Relaxed surfaces of Zr2Mo3Co (P63/mmc)

Miller indices refer to the conventional cell with roughly a = 5.3 Å, c = 8.7 Å. A slab's termination, or an adsorbate's site, needn't be the most stable one. Unless it was free, the lattice is the bulk crystal's, which may come from another functional.

A (10-10) slab (4 Co, 12 Mo and 8 Zr atoms), relaxed in RPBE:
24
Lattice="5.2382 0 0 0 8.8496 0 0 0 22.5877" pbc="T T F"
Zr 0 4.972 7.628
Zr 0 8.303 7.628
Mo 2.619 6.637 7.678
Mo 1.233 2.212 8.298
Mo 4.005 2.212 8.298
Co 2.619 0.003 8.878
Co 2.619 4.422 8.878
Mo 1.285 6.637 9.825
Mo 3.953 6.637 9.825
Zr 0 0.554 10.547
Mo 2.619 2.212 10.547
Zr 0 3.871 10.547
Zr 2.619 4.979 12.041
Mo 0 6.637 12.04
Zr 2.619 8.296 12.041
Mo 1.334 2.212 12.763
Mo 3.905 2.212 12.763
Co 0 4.427 13.71
Co 0 8.847 13.71
Mo 1.386 6.637 14.29
Mo 3.852 6.637 14.29
Mo 0 2.212 14.909
Zr 2.619 0.547 14.96
Zr 2.619 3.878 14.96

A (10-10) slab with CO added as an adsorbate (1 C, 4 Co, 12 Mo, 1 O and 8 Zr atoms), relaxed in RPBE with the first 12 atoms held:
26
Lattice="5.2382 0 0 0 8.8496 0 0 0 22.5877" pbc="T T F"
Zr 0 4.972 6.378
Mo 2.619 6.637 6.428
Zr 0 8.303 6.378
Mo 1.233 2.212 7.048
Mo 4.005 2.212 7.048
Co 2.619 0.003 7.628
Co 2.619 4.422 7.628
Mo 1.285 6.637 8.575
Mo 3.953 6.637 8.575
Zr 0 0.554 9.297
Mo 2.619 2.212 9.297
Zr 0 3.871 9.297
Zr 2.633 4.98 10.828
Mo 5.237 6.629 10.778
Zr 2.617 8.303 10.793
Mo 1.322 2.22 11.551
Mo 3.9 2.204 11.557
Co 5.224 8.849 12.166
Co 0.005 4.439 12.469
Mo 1.404 6.651 13.061
Mo 3.95 6.702 13.121
Mo 5.207 2.206 13.714
Zr 2.648 3.874 13.739
Zr 2.42 0.404 13.825
C 0.177 8.211 13.989
O 0.472 0.361 14.912

A (10-10) slab with CO added as an adsorbate (1 C, 4 Co, 12 Mo, 1 O and 8 Zr atoms), relaxed in RPBE with the first 12 atoms held:
26
Lattice="5.2382 0 0 0 8.8496 0 0 0 22.5877" pbc="T T F"
Zr 0 4.972 6.378
Mo 2.619 6.637 6.428
Zr 0 8.303 6.378
Mo 1.233 2.212 7.048
Mo 4.005 2.212 7.048
Co 2.619 0.003 7.628
Co 2.619 4.422 7.628
Mo 1.285 6.637 8.575
Mo 3.953 6.637 8.575
Zr 0 0.554 9.297
Mo 2.619 2.212 9.297
Zr 0 3.871 9.297
Zr 2.619 4.968 10.789
Mo 0 6.641 10.776
Zr 2.619 8.296 10.829
Mo 1.325 2.215 11.559
Mo 3.913 2.215 11.559
Co 0 4.428 12.169
Co 0 8.823 12.431
Mo 1.349 6.606 13.092
Mo 3.889 6.606 13.092
Zr 2.619 0.565 13.733
Mo 0 2.25 13.733
Zr 2.619 4.047 13.81
C 0 5.045 13.988
O 0 4.071 14.937
